Relaxed point defects in CsCdAuS2 (Cmme)

Each is one defect in a periodic cell, named by the atoms that it adds and removes. Nearby atoms may have rearranged, and its site needn't be the most stable one. Unless it was free, the lattice is the bulk crystal's, which may come from another functional.

One Cd vacancy (Au12Cd11Cs12S24), relaxed in r2SCANh:
59
Lattice="0 0 12.2091 -10.0074 -7.0614 0 10.0074 -7.0614 0" pbc="T T T"
Cd 1.668 -7.186 0
Cd 5.154 -7.083 0.005
Cd 8.673 -7.256 0.226
S -7.452 -5.736 0.59
S -0.036 -5.671 1.22
S 6.898 -5.622 1.23
S 3.448 -8.622 1.253
S -3.586 -8.486 1.288
Cs 3.141 -3.48 1.568
S -0.131 -1.84 1.644
Cs -3.217 -3.485 1.658
Cs -0.183 -10.508 1.787
Au -7.294 -7.011 2.517
Au -0.014 -7.079 3.049
Au 3.412 -7.089 2.997
Au -3.422 -6.963 3.016
Au 6.782 -7.034 3.084
Au -0.129 -0.11 3.2
Cs -3.419 -10.579 4.395
Cs 3.332 -10.607 4.417
S -6.769 -8.185 4.49
Cs -0.012 -3.555 4.597
S -0.064 -12.55 4.83
S 3.339 -5.576 4.759
S -3.286 -5.439 4.761
S -0.008 -8.538 4.854
S 6.747 -8.464 4.926
Cd -5.019 -6.946 5.938
Cd -1.683 -7.007 6.082
Cd 1.668 -7.037 6.105
Cd 5.019 -7.007 6.127
Cd -8.339 -6.927 6.105
Cd 8.355 -6.946 6.271
S -3.411 -8.464 7.283
S 3.344 -8.538 7.355
S -6.608 -5.489 7.379
S 6.621 -5.439 7.448
S -0.003 -5.576 7.451
Cs 3.348 -3.555 7.612
S 0.098 -1.124 7.719
Cs 0.004 -10.607 7.792
Cs -3.253 -3.517 7.815
Au -6.542 -7.171 9.009
Au -3.447 -7.034 9.125
Au -0.076 -7.089 9.212
Au 3.35 -7.079 9.16
Au 6.758 -6.963 9.193
Au -9.385 -7.011 9.693
Cs 3.519 -10.508 10.422
Cs -3.455 -10.546 10.551
S -6.541 -8.902 10.565
Cs 0.195 -3.48 10.641
S 6.922 -8.486 10.921
S -0.112 -8.622 10.957
S 3.372 -5.671 10.989
S -3.562 -5.622 10.979
S 0.78 -12.797 11.619
Cd -5.337 -7.256 11.983
Cd -1.819 -7.083 12.204
